Relaxed structures: P6322 Ni3N(10-11) on P42/mnm SnO2(101)

2 cells of Ni3N(10-11) on 2 of SnO2(101), with [1-210] along [010]; the film is strained by +4.0% and −1.0% in the plane and −1.2% along its normal. The learned potential PET-MAD placed the film on the substrate, for up to three pairs of terminations. DFT then relaxed up to 6 Å on each side of the interface, with the rest of the substrate held and the rest of the film rigid, and the same atoms of each slab alone.

The interface (16 N, 48 Ni, 56 O and 28 Sn atoms), relaxed in r2SCAN+rVV10:
148
Lattice="4.7519 0 0 0 11.4633 0 0 0 43.2" pbc="T T F"
O 0.876 0.989 6.898
O 1.494 3.851 6.896
O 0.876 6.72 6.898
O 1.494 9.583 6.896
Sn 2.195 2.227 7.77
Sn 0.182 5.092 7.771
Sn 2.195 7.959 7.77
Sn 0.182 10.824 7.771
O 3.286 0.513 8.469
O 3.84 3.379 8.471
O 3.286 6.245 8.469
O 3.84 9.11 8.471
O 1.455 2.027 9.651
O 0.92 4.892 9.653
O 1.455 7.759 9.651
O 0.92 10.623 9.653
Sn 2.407 0.357 10.377
Sn 4.72 3.222 10.378
Sn 2.407 6.088 10.377
Sn 4.72 8.953 10.378
O 3.825 1.568 11.198
O 3.3 4.433 11.196
O 3.825 7.3 11.198
O 3.3 10.165 11.196
O 1.452 0.232 12.226
O 0.923 3.098 12.226
O 1.452 5.964 12.226
O 0.923 8.829 12.226
Sn 0 1.436 13.038
Sn 2.376 4.302 13.038
Sn 0 7.168 13.038
Sn 2.376 10.034 13.038
O 3.3 2.64 13.85
O 3.828 5.506 13.85
O 3.3 8.372 13.85
O 3.828 11.238 13.85
O 0.923 1.306 14.883
O 1.452 4.172 14.883
O 0.923 7.037 14.883
O 1.452 9.903 14.883
Sn 2.376 2.51 15.695
Sn 0 5.376 15.695
Sn 2.376 8.242 15.695
Sn 0 11.107 15.695
O 3.3 0.848 16.507
O 3.828 3.714 16.507
O 3.3 6.58 16.507
O 3.828 9.446 16.507
O 1.452 2.38 17.54
O 0.923 5.246 17.54
O 1.452 8.111 17.54
O 0.923 10.977 17.54
Sn 2.376 0.718 18.352
Sn 0 3.584 18.352
Sn 2.376 6.45 18.352
Sn 0 9.316 18.352
O 3.828 1.922 19.164
O 3.3 4.788 19.164
O 3.828 7.654 19.164
O 3.3 10.52 19.164
O 1.449 0.589 20.198
O 0.908 3.463 20.195
O 1.462 6.326 20.2
O 0.903 9.202 20.208
Sn 4.737 1.788 21.011
Sn 2.383 4.66 20.995
Sn 4.748 7.506 20.991
Sn 2.373 10.405 21.005
O 3.253 8.696 21.735
O 3.266 2.98 21.8
O 3.816 0.123 21.887
O 3.813 5.877 21.877
O 0.888 1.698 22.824
O 1.458 4.579 22.829
O 0.811 7.487 22.872
O 1.507 10.253 22.911
Sn 2.323 2.928 23.624
Sn 2.412 8.487 23.557
Sn 0.052 11.385 23.721
Sn 4.701 5.719 23.768
O 3.93 3.906 24.442
O 3.846 9.575 24.439
O 3.013 6.823 24.581
O 2.391 1.398 24.92
Ni 1.519 6.117 25.671
Ni 3.87 0.83 25.801
Ni 0.281 3.851 26.012
Ni 3.214 9.679 26.186
Ni 3.816 7.197 26.545
Ni 1.464 1.472 26.551
Ni 0.731 10.563 27.095
Ni 3.021 4.799 27.232
N 2.277 6.5 27.314
N 4.73 0.761 27.37
Ni 1.441 8.147 27.477
Ni 3.805 2.384 27.678
N 2.309 9.787 27.708
N 4.636 4.045 27.759
Ni 0.66 5.736 27.946
Ni 3.112 11.454 28.073
Ni 1.469 3.298 28.427
Ni 3.929 8.999 28.446
Ni 3.145 6.649 28.95
Ni 0.814 0.899 28.993
Ni 1.533 9.896 29.433
Ni 3.885 4.198 29.488
Ni 0.721 7.474 29.892
Ni 3.078 1.748 29.957
N 2.284 3.425 30.122
N 4.69 9.153 30.121
Ni 1.493 5.093 30.349
Ni 3.888 10.812 30.378
N 4.686 1.013 30.628
N 2.303 6.75 30.612
Ni 3.102 8.414 30.85
Ni 0.704 2.698 30.856
Ni 1.513 0.24 31.301
Ni 3.889 5.971 31.301
Ni 3.108 3.562 31.799
Ni 0.732 9.293 31.799
Ni 3.886 1.14 32.297
Ni 1.51 6.872 32.297
Ni 0.722 4.424 32.738
Ni 3.098 10.156 32.738
N 2.304 0.362 32.976
N 4.68 6.094 32.976
Ni 1.509 2.03 33.202
Ni 3.885 7.761 33.202
N 2.306 3.698 33.481
N 4.682 9.429 33.481
Ni 3.08 5.376 33.694
Ni 0.704 11.108 33.694
Ni 3.927 2.946 34.105
Ni 1.551 8.678 34.105
Ni 3.132 0.467 34.639
Ni 0.756 6.199 34.639
Ni 1.495 3.799 35.143
Ni 3.871 9.53 35.143
Ni 0.683 1.407 35.587
Ni 3.059 7.139 35.587
N 4.659 3.069 35.845
N 2.283 8.801 35.845
Ni 3.985 4.739 35.995
Ni 1.609 10.471 35.995
N 2.177 0.677 36.221
N 4.553 6.409 36.221
Ni 3.135 2.183 36.312
Ni 0.759 7.915 36.312

The strained slab of P6322 Ni3N(10-11) alone (16 N and 48 Ni atoms), relaxed in r2SCAN+rVV10:
64
Lattice="4.7519 0 0 0 11.4633 0 0 0 24" pbc="T T F"
Ni 3.602 0.569 6.723
Ni 1.225 6.3 6.722
Ni 0.909 3.932 7.189
Ni 3.287 9.664 7.189
Ni 1.537 1.577 7.633
Ni 3.913 7.308 7.632
Ni 3.097 4.851 7.986
Ni 0.723 10.584 7.986
N 4.713 0.798 8.063
N 2.336 6.53 8.062
Ni 3.865 2.438 8.387
Ni 1.489 8.17 8.386
N 4.663 4.093 8.645
N 2.288 9.824 8.645
Ni 3.055 0.025 9
Ni 0.678 5.757 9
Ni 1.537 3.299 9.422
Ni 3.913 9.03 9.422
Ni 0.703 0.883 9.871
Ni 3.079 6.614 9.87
Ni 3.9 4.189 10.366
Ni 1.524 9.92 10.366
Ni 3.1 1.759 10.82
Ni 0.724 7.491 10.82
N 2.317 3.436 11.068
N 4.694 9.168 11.068
Ni 1.504 5.095 11.308
Ni 3.88 10.826 11.308
N 4.688 1.028 11.534
N 2.312 6.76 11.534
Ni 0.723 2.694 11.78
Ni 3.099 8.426 11.78
Ni 1.525 0.254 12.223
Ni 3.901 5.986 12.223
Ni 3.121 3.576 12.721
Ni 0.745 9.308 12.721
Ni 3.898 1.154 13.219
Ni 1.522 6.886 13.219
Ni 0.734 4.439 13.66
Ni 3.11 10.17 13.66
N 2.316 0.376 13.898
N 4.692 6.108 13.898
Ni 1.521 2.044 14.124
Ni 3.897 7.776 14.124
N 2.318 3.712 14.403
N 4.694 9.444 14.403
Ni 3.092 5.39 14.616
Ni 0.716 11.122 14.616
Ni 3.939 2.961 15.027
Ni 1.563 8.692 15.027
Ni 3.144 0.482 15.561
Ni 0.768 6.213 15.561
Ni 1.507 3.813 16.065
Ni 3.884 9.545 16.065
Ni 0.695 1.422 16.509
Ni 3.071 7.153 16.509
N 4.671 3.084 16.767
N 2.295 8.815 16.767
Ni 3.998 4.753 16.918
Ni 1.622 10.485 16.918
N 2.189 0.691 17.143
N 4.565 6.423 17.143
Ni 3.147 2.197 17.235
Ni 0.771 7.929 17.235

The interface (16 N, 48 Ni, 56 O and 28 Sn atoms), relaxed in r2SCAN+rVV10:
148
Lattice="4.7519 0 0 0 11.4633 0 0 0 43.2" pbc="T T F"
O 0.876 0.989 6.95
O 1.494 3.851 6.949
O 0.876 6.72 6.95
O 1.494 9.583 6.949
Sn 2.195 2.227 7.822
Sn 0.182 5.092 7.823
Sn 2.195 7.959 7.822
Sn 0.182 10.824 7.823
O 3.286 0.513 8.521
O 3.84 3.379 8.523
O 3.286 6.245 8.521
O 3.84 9.11 8.523
O 1.455 2.027 9.703
O 0.92 4.892 9.705
O 1.455 7.759 9.703
O 0.92 10.623 9.705
Sn 2.407 0.357 10.429
Sn 4.72 3.222 10.43
Sn 2.407 6.088 10.429
Sn 4.72 8.953 10.43
O 3.3 4.433 11.248
O 3.3 10.165 11.248
O 3.825 1.568 11.25
O 3.825 7.3 11.25
O 1.452 0.232 12.277
O 0.923 3.098 12.277
O 1.452 5.964 12.277
O 0.923 8.829 12.277
Sn 0 1.436 13.09
Sn 2.376 4.302 13.09
Sn 0 7.168 13.09
Sn 2.376 10.034 13.09
O 3.3 2.64 13.902
O 3.828 5.506 13.902
O 3.3 8.372 13.902
O 3.828 11.238 13.902
O 0.923 1.306 14.935
O 1.452 4.172 14.935
O 0.923 7.037 14.935
O 1.452 9.903 14.935
Sn 2.376 2.51 15.747
Sn 0 5.376 15.747
Sn 2.376 8.242 15.747
Sn 0 11.107 15.747
O 3.3 0.848 16.559
O 3.828 3.714 16.559
O 3.3 6.58 16.559
O 3.828 9.446 16.559
O 1.452 2.38 17.592
O 0.923 5.246 17.592
O 1.452 8.111 17.592
O 0.923 10.977 17.592
Sn 2.376 0.718 18.404
Sn 0 3.584 18.404
Sn 2.376 6.45 18.404
Sn 0 9.316 18.404
O 3.828 1.922 19.216
O 3.3 4.788 19.216
O 3.828 7.654 19.216
O 3.3 10.52 19.216
O 1.467 0.603 20.249
O 0.926 3.455 20.24
O 1.451 6.31 20.26
O 0.909 9.177 20.256
Sn 4.746 1.799 21.047
Sn 2.371 10.391 21.026
Sn 2.37 4.66 21.083
Sn 4.749 7.485 21.065
O 3.887 0.075 21.798
O 3.271 8.691 21.782
O 3.298 3.006 21.878
O 3.768 5.891 21.996
O 0.886 1.657 22.896
O 1.332 4.456 22.878
O 1.543 10.264 22.926
O 0.859 7.433 22.953
Sn 2.44 8.536 23.605
Sn 2.356 2.822 23.694
Sn 0.006 11.387 23.652
Sn 4.715 5.672 23.877
O 3.18 1.114 24.341
O 3.956 9.637 24.38
O 3.539 4.159 24.705
O 3.111 6.973 24.726
Ni 1.595 6.431 25.774
Ni 4.121 0.795 25.926
Ni 2.146 4.012 26.105
Ni 4.378 9.899 26.226
Ni 3.712 7.46 26.691
Ni 1.399 1.733 26.761
N 0.649 3.381 26.899
N 2.906 9.131 26.946
Ni 4.537 4.989 27.021
Ni 2.038 10.745 27.093
N 0.565 6.644 27.234
N 2.951 0.92 27.352
Ni 1.33 8.353 27.443
Ni 3.782 2.63 27.547
Ni 4.541 0.155 28.126
Ni 2.165 5.874 28.072
Ni 1.439 3.499 28.548
Ni 3.796 9.198 28.538
Ni 4.562 6.786 28.978
Ni 2.215 1.064 29.067
Ni 3.788 4.362 29.457
Ni 1.396 10.078 29.49
N 2.993 6.032 29.709
N 0.616 0.291 29.752
Ni 2.167 7.685 29.931
Ni 4.56 1.963 29.954
N 0.608 3.629 30.2
N 2.973 9.339 30.203
Ni 1.404 5.298 30.445
Ni 3.773 11.008 30.469
Ni 2.185 2.854 30.895
Ni 4.558 8.564 30.888
Ni 1.434 0.434 31.385
Ni 3.81 6.166 31.385
Ni 4.576 3.751 31.869
Ni 2.2 9.483 31.869
Ni 3.809 1.31 32.328
Ni 1.433 7.042 32.328
N 2.978 2.975 32.554
N 0.602 8.707 32.554
Ni 2.194 4.646 32.807
Ni 4.57 10.378 32.807
N 0.654 0.573 33.054
N 3.03 6.304 33.054
Ni 1.391 2.264 33.315
Ni 3.767 7.995 33.315
Ni 4.65 5.553 33.708
Ni 2.274 11.285 33.708
Ni 3.799 3.104 34.176
Ni 1.423 8.836 34.176
Ni 4.605 0.606 34.729
Ni 2.229 6.337 34.729
Ni 1.52 4.014 35.393
N 0.647 5.663 35.431
Ni 3.896 9.745 35.393
N 3.023 11.395 35.431
Ni 2.283 1.594 35.682
Ni 4.659 7.326 35.682
N 3.088 3.211 35.96
Ni 3.871 4.858 35.966
N 0.712 8.943 35.96
Ni 1.495 10.589 35.966
Ni 4.686 2.42 36.243
Ni 2.309 8.152 36.243

The strained slab of P6322 Ni3N(10-11) alone (16 N and 48 Ni atoms), relaxed in r2SCAN+rVV10:
64
Lattice="4.7519 0 0 0 11.4633 0 0 0 24" pbc="T T F"
Ni 4.08 0.68 6.816
Ni 1.704 6.412 6.816
Ni 2.159 4.157 7.337
Ni 4.535 9.888 7.337
Ni 1.377 1.733 7.656
Ni 3.753 7.464 7.657
N 0.62 3.381 7.791
N 2.996 9.112 7.791
Ni 4.516 5 7.957
Ni 2.14 10.732 7.957
N 2.962 0.945 8.159
N 0.586 6.676 8.159
Ni 3.787 2.629 8.396
Ni 1.411 8.361 8.396
Ni 4.593 0.166 9.055
Ni 2.217 5.897 9.056
Ni 1.402 3.461 9.507
Ni 3.778 9.193 9.507
Ni 2.252 1.039 9.954
Ni 4.628 6.771 9.954
Ni 3.789 4.337 10.397
Ni 1.413 10.069 10.397
N 0.657 0.294 10.672
N 3.033 6.026 10.672
Ni 4.56 1.947 10.887
Ni 2.184 7.678 10.887
N 0.612 3.612 11.15
N 2.987 9.343 11.15
Ni 1.43 5.274 11.4
Ni 3.806 11.006 11.4
Ni 2.195 2.831 11.838
Ni 4.571 8.563 11.838
Ni 1.448 0.424 12.33
Ni 3.824 6.155 12.33
Ni 4.59 3.741 12.813
Ni 2.213 9.473 12.813
Ni 3.823 1.3 13.272
Ni 1.447 7.031 13.272
N 2.992 2.965 13.499
N 0.616 8.697 13.499
Ni 2.207 4.636 13.752
Ni 4.583 10.368 13.752
N 0.667 0.562 13.998
N 3.043 6.294 13.998
Ni 1.405 2.253 14.259
Ni 3.781 7.985 14.259
Ni 4.663 5.543 14.653
Ni 2.288 11.274 14.653
Ni 3.812 3.094 15.12
Ni 1.436 8.826 15.12
Ni 4.618 0.596 15.673
Ni 2.242 6.327 15.673
Ni 1.534 4.003 16.337
Ni 3.91 9.735 16.337
N 0.661 5.653 16.376
N 3.037 11.385 16.376
Ni 2.297 1.584 16.627
Ni 4.673 7.316 16.627
N 3.102 3.201 16.905
Ni 3.885 4.847 16.91
N 0.726 8.932 16.905
Ni 1.509 10.579 16.91
Ni 4.699 2.41 17.187
Ni 2.323 8.142 17.187

The interface (16 N, 48 Ni, 56 O and 28 Sn atoms), relaxed in r2SCAN+rVV10:
148
Lattice="4.7519 0 0 0 11.4633 0 0 0 43.2" pbc="T T F"
O 0.876 0.989 6.838
O 1.494 3.851 6.837
O 0.876 6.72 6.838
O 1.494 9.583 6.837
Sn 2.195 2.227 7.711
Sn 0.182 5.092 7.711
Sn 2.195 7.959 7.711
Sn 0.182 10.824 7.711
O 3.286 0.513 8.409
O 3.84 3.379 8.412
O 3.286 6.245 8.409
O 3.84 9.11 8.412
O 1.455 2.027 9.592
O 0.92 4.892 9.593
O 1.455 7.759 9.592
O 0.92 10.623 9.593
Sn 2.407 0.357 10.318
Sn 4.72 3.222 10.319
Sn 2.407 6.088 10.318
Sn 4.72 8.953 10.319
O 3.825 1.568 11.139
O 3.3 4.433 11.137
O 3.825 7.3 11.139
O 3.3 10.165 11.137
O 1.452 0.232 12.166
O 0.923 3.098 12.166
O 1.452 5.964 12.166
O 0.923 8.829 12.166
Sn 0 1.436 12.978
Sn 2.376 4.302 12.978
Sn 0 7.168 12.978
Sn 2.376 10.034 12.978
O 3.3 2.64 13.79
O 3.828 5.506 13.79
O 3.3 8.372 13.79
O 3.828 11.238 13.79
O 0.923 1.306 14.823
O 1.452 4.172 14.823
O 0.923 7.037 14.823
O 1.452 9.903 14.823
Sn 2.376 2.51 15.635
Sn 0 5.376 15.635
Sn 2.376 8.242 15.635
Sn 0 11.107 15.635
O 3.3 0.848 16.448
O 3.828 3.714 16.448
O 3.3 6.58 16.448
O 3.828 9.446 16.448
O 1.452 2.38 17.48
O 0.923 5.246 17.48
O 1.452 8.111 17.48
O 0.923 10.977 17.48
Sn 2.376 0.718 18.292
Sn 0 3.584 18.292
Sn 2.376 6.45 18.292
Sn 0 9.316 18.292
O 3.828 1.922 19.105
O 3.3 4.788 19.105
O 3.828 7.654 19.105
O 3.3 10.52 19.105
O 1.449 0.597 20.131
O 0.905 3.465 20.144
O 0.91 9.183 20.143
O 1.471 6.317 20.153
Sn 2.391 4.63 20.947
Sn 0.006 7.5 20.929
Sn 2.355 10.402 20.93
Sn 4.738 1.799 20.964
O 3.865 0.067 21.703
O 3.255 8.681 21.671
O 3.273 2.981 21.778
O 3.817 5.877 21.797
O 0.937 1.624 22.782
O 1.505 4.589 22.796
O 1.467 10.218 22.826
O 0.808 7.454 22.861
Sn 2.429 8.497 23.493
Sn 4.708 5.669 23.644
Sn 4.721 11.399 23.558
Sn 2.357 2.883 23.681
O 3.258 1.179 24.254
O 3.791 9.697 24.34
O 4.005 3.944 24.413
O 3.095 6.876 24.573
Ni 1.614 6.194 25.673
Ni 0.753 3.663 25.762
Ni 3.986 0.762 25.939
Ni 3.323 9.73 26.229
N 0.133 5.519 26.386
Ni 4.068 7.211 26.454
N 2.456 11.34 26.459
Ni 1.558 1.478 26.576
N 2.2 3.23 26.796
Ni 3.254 4.766 26.945
N 0.046 8.871 26.876
Ni 0.886 10.533 26.944
Ni 1.595 8.113 27.458
Ni 3.774 2.49 27.595
Ni 0.807 5.731 28.04
Ni 3.222 11.445 28.098
Ni 1.512 3.352 28.488
Ni 3.97 9.018 28.503
Ni 0.742 0.888 28.944
Ni 3.144 6.595 28.895
N 4.697 2.562 29.188
N 2.358 8.259 29.166
Ni 3.898 4.232 29.429
Ni 1.555 9.926 29.408
N 2.308 0.142 29.696
N 4.705 5.887 29.684
Ni 3.109 1.812 29.936
Ni 0.78 7.544 29.913
Ni 1.54 5.1 30.361
Ni 3.907 10.825 30.379
Ni 0.77 2.687 30.854
Ni 3.146 8.418 30.854
Ni 1.545 0.266 31.357
Ni 3.921 5.997 31.357
Ni 3.128 3.562 31.787
Ni 0.752 9.293 31.787
N 2.32 5.232 32.024
N 4.696 10.963 32.024
Ni 3.893 1.165 32.278
Ni 1.517 6.897 32.278
N 4.733 2.823 32.51
N 2.357 8.555 32.51
Ni 0.735 4.511 32.775
Ni 3.111 10.243 32.775
Ni 1.582 2.074 33.212
Ni 3.958 7.806 33.212
Ni 3.097 5.373 33.678
Ni 0.721 11.105 33.678
Ni 3.932 2.916 34.137
Ni 1.556 8.647 34.137
Ni 3.115 0.476 34.78
Ni 0.739 6.208 34.78
N 2.29 2.167 34.99
N 4.666 7.899 34.99
Ni 1.481 3.843 35.222
Ni 3.857 9.575 35.222
N 2.331 5.465 35.407
N 4.707 11.197 35.407
Ni 0.711 1.395 35.534
Ni 3.087 7.126 35.534
Ni 3.894 4.675 35.823
Ni 1.518 10.406 35.823
Ni 3.385 2.428 36.368
Ni 1.009 8.159 36.368

The strained slab of P6322 Ni3N(10-11) alone (16 N and 48 Ni atoms), relaxed in r2SCAN+rVV10:
64
Lattice="4.7519 0 0 0 11.4633 0 0 0 24" pbc="T T F"
Ni 3.994 0.672 6.806
Ni 1.618 6.404 6.806
Ni 0.839 3.986 7.091
N 0.038 5.618 7.112
Ni 3.215 9.718 7.091
N 2.414 11.349 7.112
Ni 1.612 1.505 7.402
Ni 3.988 7.236 7.402
N 2.357 3.174 7.612
N 4.733 8.906 7.612
Ni 3.223 4.816 7.671
Ni 0.847 10.548 7.671
Ni 3.919 2.48 8.33
Ni 1.543 8.211 8.33
Ni 0.75 5.712 8.888
Ni 3.126 11.444 8.888
Ni 1.59 3.284 9.338
Ni 3.966 9.016 9.338
Ni 0.711 0.846 9.733
Ni 3.087 6.578 9.733
N 4.729 2.539 10.006
N 2.353 8.271 10.006
Ni 3.878 4.193 10.23
Ni 1.502 9.925 10.23
N 2.288 0.131 10.498
N 4.664 5.863 10.498
Ni 3.133 1.79 10.723
Ni 0.757 7.521 10.723
Ni 1.508 5.081 11.191
Ni 3.884 10.812 11.191
Ni 0.758 2.67 11.672
Ni 3.133 8.401 11.672
Ni 1.532 0.248 12.175
Ni 3.908 5.98 12.175
Ni 3.115 3.544 12.605
Ni 0.739 9.276 12.605
N 2.307 5.214 12.842
N 4.683 10.946 12.842
Ni 3.88 1.148 13.096
Ni 1.504 6.88 13.096
N 4.72 2.806 13.327
N 2.344 8.538 13.327
Ni 0.722 4.494 13.592
Ni 3.098 10.226 13.592
Ni 1.569 2.057 14.03
Ni 3.945 7.788 14.03
Ni 3.084 5.356 14.495
Ni 0.708 11.088 14.495
Ni 3.919 2.898 14.954
Ni 1.543 8.63 14.954
Ni 3.102 0.459 15.598
Ni 0.726 6.191 15.598
N 2.277 2.15 15.808
N 4.653 7.882 15.808
Ni 1.468 3.826 16.039
Ni 3.844 9.557 16.039
N 2.318 5.448 16.225
N 4.694 11.18 16.225
Ni 0.698 1.377 16.352
Ni 3.074 7.109 16.352
Ni 3.881 4.657 16.64
Ni 1.505 10.389 16.64
Ni 3.372 2.41 17.186
Ni 0.996 8.142 17.186
